Relaxed structures: R-3m Y2C(0001) on P63/mmc Ti2AlN(0001)

9 cells of Y2C(0001) on 13 of Ti2AlN(0001), with [2-1-10] along [7-5-20]; the film is strained by −1.0% and −1.0% in the plane and +0.9% along its normal. The learned potential PET-MAD placed the film on the substrate, for up to three pairs of terminations. DFT then relaxed up to 6 Å on each side of the interface, with the rest of the substrate held and the rest of the film rigid, and the same atoms of each slab alone.

The interface (26 Al, 18 C, 26 N, 52 Ti and 36 Y atoms), relaxed in r2SCAN+rVV10:
158
Lattice="-2.9751 10.3062 0 -7.4378 -7.7296 0 0 0 38.4" pbc="T T F"
Al -7.437 -6.015 7.615
Al -5.949 -3.438 7.615
Al -7.437 -0.862 7.615
Al -4.462 -0.862 7.615
Al -1.486 -0.862 7.615
Al -8.924 1.715 7.615
Al -5.949 1.715 7.615
Al -2.974 1.715 7.615
Al -7.437 4.291 7.615
Al -4.462 4.291 7.615
Al -1.486 4.291 7.615
Al -5.949 6.868 7.615
Al -2.974 6.868 7.615
Ti -7.438 -4.295 9.843
Ti -4.463 -4.295 9.843
Ti -8.926 -1.719 9.843
Ti -5.951 -1.719 9.843
Ti -2.975 -1.719 9.843
Ti -7.438 0.858 9.843
Ti -4.463 0.858 9.843
Ti -1.488 0.858 9.843
Ti -8.926 3.434 9.843
Ti -5.951 3.434 9.843
Ti -2.975 3.434 9.843
Ti -4.463 6.011 9.843
Ti -2.975 8.588 9.843
N -5.951 -5.152 11.014
N -7.439 -2.576 11.014
N -4.464 -2.576 11.014
N -8.927 0.001 11.014
N -5.951 0.001 11.014
N -2.976 0.001 11.014
N -0.001 0.001 11.014
N -7.439 2.577 11.014
N -4.464 2.577 11.014
N -1.489 2.577 11.014
N -5.951 5.154 11.014
N -2.976 5.154 11.014
N -4.464 7.73 11.014
Ti -7.439 -6.012 12.176
Ti -5.951 -3.435 12.176
Ti -7.439 -0.859 12.176
Ti -4.464 -0.859 12.176
Ti -1.488 -0.859 12.176
Ti -8.926 1.718 12.176
Ti -5.951 1.718 12.176
Ti -2.976 1.718 12.176
Ti -7.439 4.294 12.176
Ti -4.464 4.294 12.176
Ti -1.488 4.294 12.176
Ti -5.951 6.871 12.176
Ti -2.976 6.871 12.176
Al -7.438 -4.294 14.382
Al -4.463 -4.294 14.382
Al -8.925 -1.718 14.382
Al -5.95 -1.718 14.382
Al -2.975 -1.718 14.382
Al -7.438 0.859 14.382
Al -4.463 0.859 14.382
Al -1.488 0.859 14.382
Al -8.925 3.435 14.382
Al -5.95 3.435 14.382
Al -2.975 3.435 14.382
Al -4.463 6.012 14.382
Al -2.975 8.589 14.382
Ti -7.436 -6.007 16.622
Ti -5.949 -3.435 16.626
Ti -7.438 -0.863 16.624
Ti -4.457 -0.861 16.618
Ti -1.48 -0.856 16.625
Ti -8.927 1.713 16.628
Ti -5.952 1.711 16.615
Ti -2.974 1.722 16.611
Ti -7.441 4.294 16.624
Ti -4.471 4.296 16.618
Ti -1.491 4.3 16.625
Ti -5.951 6.871 16.627
Ti -2.978 6.873 16.63
N -5.95 -5.154 17.783
N -7.439 -2.574 17.787
N -4.455 -2.576 17.785
N -8.925 -0.005 17.797
N -5.944 -0.009 17.782
N -2.962 0.003 17.78
N -10.407 2.577 17.792
N -7.44 2.564 17.785
N -4.466 2.573 17.776
N -1.489 2.585 17.782
N -5.954 5.149 17.788
N -2.983 5.159 17.788
N -4.455 7.734 17.794
Ti -7.44 -4.283 18.926
Ti -4.463 -4.298 18.932
Ti -8.937 -1.719 18.945
Ti -5.931 -1.728 18.923
Ti -2.948 -1.702 18.929
Ti -7.423 0.827 18.933
Ti -4.442 0.855 18.905
Ti -1.472 0.888 18.919
Ti -8.916 3.429 18.931
Ti -5.961 3.409 18.915
Ti -2.998 3.444 18.911
Ti -4.48 6.013 18.935
Ti -2.961 8.594 18.96
Y -6.298 -5.187 21.889
Y -3.819 -2.605 21.896
Y -7.284 -1.752 21.895
Y -1.343 -0.024 21.907
Y -4.806 0.829 21.93
Y -8.273 1.685 21.895
Y -2.334 3.398 21.92
Y -5.799 4.256 21.913
Y -3.327 6.835 21.892
C -5.788 -3.182 23.273
C -3.312 -0.61 23.287
C -6.785 0.248 23.278
C -0.849 1.986 23.283
C -4.32 2.825 23.299
C -7.802 3.681 23.273
C -1.83 5.412 23.267
C -5.309 6.245 23.27
C -2.832 8.839 23.255
Y -7.778 -3.75 24.603
Y -5.305 -1.181 24.609
Y -8.776 -0.316 24.598
Y -2.824 1.399 24.619
Y -6.304 2.262 24.613
Y -9.772 3.118 24.601
Y -3.816 4.838 24.61
Y -7.294 5.692 24.602
Y -4.811 8.263 24.601
Y -5.782 -3.089 28.008
Y -3.303 -0.512 28.008
Y -6.774 0.347 28.008
Y -0.824 2.064 28.008
Y -4.295 2.923 28.008
Y -7.766 3.782 28.008
Y -1.815 5.5 28.008
Y -5.286 6.358 28.008
Y -2.807 8.935 28.008
C -7.769 -3.664 29.397
C -5.29 -1.088 29.397
C -8.761 -0.229 29.397
C -2.811 1.489 29.397
C -6.282 2.347 29.397
C -9.753 3.206 29.397
C -3.802 4.924 29.397
C -7.273 5.783 29.397
C -4.794 8.359 29.397
Y -6.279 -5.095 30.706
Y -3.8 -2.518 30.706
Y -7.271 -1.66 30.706
Y -1.32 0.058 30.706
Y -4.791 0.917 30.706
Y -8.262 1.776 30.706
Y -2.312 3.493 30.706
Y -5.783 4.352 30.706
Y -3.304 6.929 30.706

The strained slab of R-3m Y2C(0001) alone (18 C and 36 Y atoms), relaxed in r2SCAN+rVV10:
54
Lattice="-2.9751 10.3062 0 -7.4378 -7.7296 0 0 0 22.4" pbc="T T F"
Y -6.309 -5.187 6.883
Y -3.829 -2.61 6.883
Y -7.301 -1.752 6.883
Y -1.35 -0.034 6.883
Y -4.821 0.825 6.883
Y -8.292 1.684 6.883
Y -2.342 3.401 6.883
Y -5.813 4.26 6.883
Y -3.334 6.837 6.883
C -5.811 -3.177 8.119
C -3.332 -0.6 8.119
C -6.803 0.259 8.119
C -0.853 1.976 8.119
C -4.324 2.835 8.119
C -7.795 3.694 8.119
C -1.845 5.412 8.119
C -5.316 6.271 8.119
C -2.836 8.847 8.119
Y -7.795 -3.752 9.569
Y -5.316 -1.175 9.569
Y -8.787 -0.317 9.569
Y -2.837 1.401 9.569
Y -6.308 2.26 9.569
Y -9.779 3.119 9.569
Y -3.829 4.837 9.569
Y -7.3 5.695 9.569
Y -4.821 8.272 9.569
Y -5.818 -3.163 12.893
Y -3.339 -0.587 12.893
Y -6.81 0.272 12.893
Y -0.86 1.99 12.893
Y -4.331 2.848 12.893
Y -7.802 3.707 12.893
Y -1.851 5.425 12.893
Y -5.323 6.284 12.893
Y -2.843 8.86 12.893
C -7.806 -3.739 14.282
C -5.326 -1.163 14.282
C -8.797 -0.304 14.282
C -2.847 1.414 14.282
C -6.318 2.273 14.282
C -9.789 3.132 14.282
C -3.839 4.849 14.282
C -7.31 5.708 14.282
C -4.83 8.285 14.282
Y -6.315 -5.17 15.591
Y -3.836 -2.593 15.591
Y -7.307 -1.734 15.591
Y -1.357 -0.017 15.591
Y -4.827 0.842 15.591
Y -8.299 1.701 15.591
Y -2.348 3.419 15.591
Y -5.819 4.278 15.591
Y -3.34 6.854 15.591

The interface (26 Al, 18 C, 26 N, 52 Ti and 36 Y atoms), relaxed in r2SCAN+rVV10:
158
Lattice="-2.9751 10.3062 0 -7.4378 -7.7296 0 0 0 36" pbc="T T F"
Ti -7.437 -6.016 6.563
Ti -5.949 -3.439 6.563
Ti -7.437 -0.863 6.563
Ti -4.462 -0.863 6.563
Ti -1.487 -0.863 6.563
Ti -8.925 1.714 6.563
Ti -5.949 1.714 6.563
Ti -2.974 1.714 6.563
Ti -7.437 4.29 6.563
Ti -4.462 4.29 6.563
Ti -1.487 4.29 6.563
Ti -5.949 6.867 6.563
Ti -2.974 6.867 6.563
N -5.95 -5.152 7.72
N -7.438 -2.576 7.72
N -4.463 -2.576 7.72
N -8.925 0.001 7.72
N -5.95 0.001 7.72
N -2.975 0.001 7.72
N 0 0.001 7.72
N -7.438 2.577 7.72
N -4.463 2.577 7.72
N -1.488 2.577 7.72
N -5.95 5.154 7.72
N -2.975 5.154 7.72
N -4.463 7.73 7.72
Ti -7.436 -4.296 8.873
Ti -4.461 -4.296 8.873
Ti -8.924 -1.719 8.873
Ti -5.949 -1.719 8.873
Ti -2.974 -1.719 8.873
Ti -7.436 0.857 8.873
Ti -4.461 0.857 8.873
Ti -1.486 0.857 8.873
Ti -8.924 3.434 8.873
Ti -5.949 3.434 8.873
Ti -2.974 3.434 8.873
Ti -4.461 6.01 8.873
Ti -2.974 8.587 8.873
Al -7.438 -6.012 11.094
Al -5.95 -3.435 11.094
Al -7.438 -0.859 11.094
Al -4.463 -0.859 11.094
Al -1.488 -0.859 11.094
Al -8.925 1.718 11.094
Al -5.95 1.718 11.094
Al -2.975 1.718 11.094
Al -7.438 4.294 11.094
Al -4.463 4.294 11.094
Al -1.488 4.294 11.094
Al -5.95 6.871 11.094
Al -2.975 6.871 11.094
Ti -7.435 -4.307 13.281
Ti -4.435 -4.297 13.31
Ti -8.935 -1.717 13.289
Ti -5.94 -1.707 13.281
Ti -2.959 -1.714 13.322
Ti -1.487 0.849 13.326
Ti -7.441 0.877 13.317
Ti -4.462 0.867 13.331
Ti -8.911 3.432 13.327
Ti -5.943 3.437 13.348
Ti -2.984 3.419 13.321
Ti -4.459 6.007 13.329
Ti -2.977 8.594 13.328
N -7.44 -2.581 14.423
N -5.929 -5.15 14.461
N -4.436 -2.564 14.463
N -8.947 0.016 14.477
N -5.965 0.013 14.475
N -2.974 -0.01 14.502
N -0.004 -0.002 14.5
N -1.49 2.545 14.479
N -7.446 2.593 14.525
N -4.467 2.561 14.532
N -2.974 5.134 14.482
N -5.928 5.159 14.523
N -4.45 7.735 14.503
Ti -5.937 -3.413 15.548
Ti -7.415 -6.005 15.624
Ti -7.472 -0.867 15.569
Ti -4.488 -0.857 15.631
Ti -1.468 4.26 15.582
Ti -2.971 6.85 15.649
Ti -1.489 -0.86 15.688
Ti -8.955 1.731 15.687
Ti -5.99 1.711 15.694
Ti -2.976 1.677 15.695
Ti -7.429 4.336 15.693
Ti -4.434 4.273 15.699
Ti -5.923 6.896 15.674
Al -7.217 -4.255 17.716
Al -6.137 -1.663 17.703
Al -8.939 -1.974 17.779
Al -4.443 -4.027 17.899
Al -7.635 0.71 17.933
Al -3.144 -1.482 17.995
Al -4.697 0.872 17.987
Al -1.226 0.922 17.996
Al -2.81 3.282 17.953
Al -5.923 3.46 18.032
Al -8.764 3.555 17.979
Al -4.421 5.872 17.983
Al -3.054 8.387 18.014
Y -8.016 -4.515 20.609
Y -5.405 -1.894 20.608
Y -8.977 -0.977 20.628
Y -2.984 0.693 20.622
Y -9.938 2.369 20.638
Y -4.989 7.544 20.634
Y -6.435 1.578 20.668
Y -4.038 4.131 20.678
Y -7.443 4.902 20.658
C -7.458 -2.469 21.941
C -6.481 -5.916 22.015
C -3.987 -3.35 22.017
C -1.51 -0.759 22.035
C -4.969 0.106 22.021
C -8.442 0.967 22.04
C -2.515 2.692 22.033
C -3.495 6.122 22.035
C -5.977 3.537 22.091
Y -5.984 -3.9 23.288
Y -3.485 -1.329 23.322
Y -6.951 -0.476 23.305
Y -1.022 1.25 23.324
Y -1.99 4.704 23.311
Y -3.001 8.134 23.338
Y -4.475 2.101 23.366
Y -7.976 2.973 23.365
Y -5.475 5.563 23.366
Y -6.449 -5.806 26.753
Y -3.97 -3.229 26.753
Y -7.441 -2.37 26.753
Y -1.491 -0.652 26.753
Y -4.962 0.206 26.753
Y -8.432 1.065 26.753
Y -2.482 2.783 26.753
Y -5.953 3.642 26.753
Y -3.474 6.218 26.753
C -5.957 -3.805 28.142
C -3.478 -1.228 28.142
C -6.949 -0.369 28.142
C -0.998 1.348 28.142
C -4.469 2.207 28.142
C -7.94 3.066 28.142
C -1.99 4.784 28.142
C -5.461 5.643 28.142
C -2.982 8.219 28.142
Y -7.938 -4.376 29.451
Y -5.458 -1.8 29.451
Y -8.929 -0.941 29.451
Y -2.979 0.777 29.451
Y -6.45 1.636 29.451
Y -9.921 2.494 29.451
Y -3.971 4.212 29.451
Y -7.442 5.071 29.451
Y -4.962 7.648 29.451
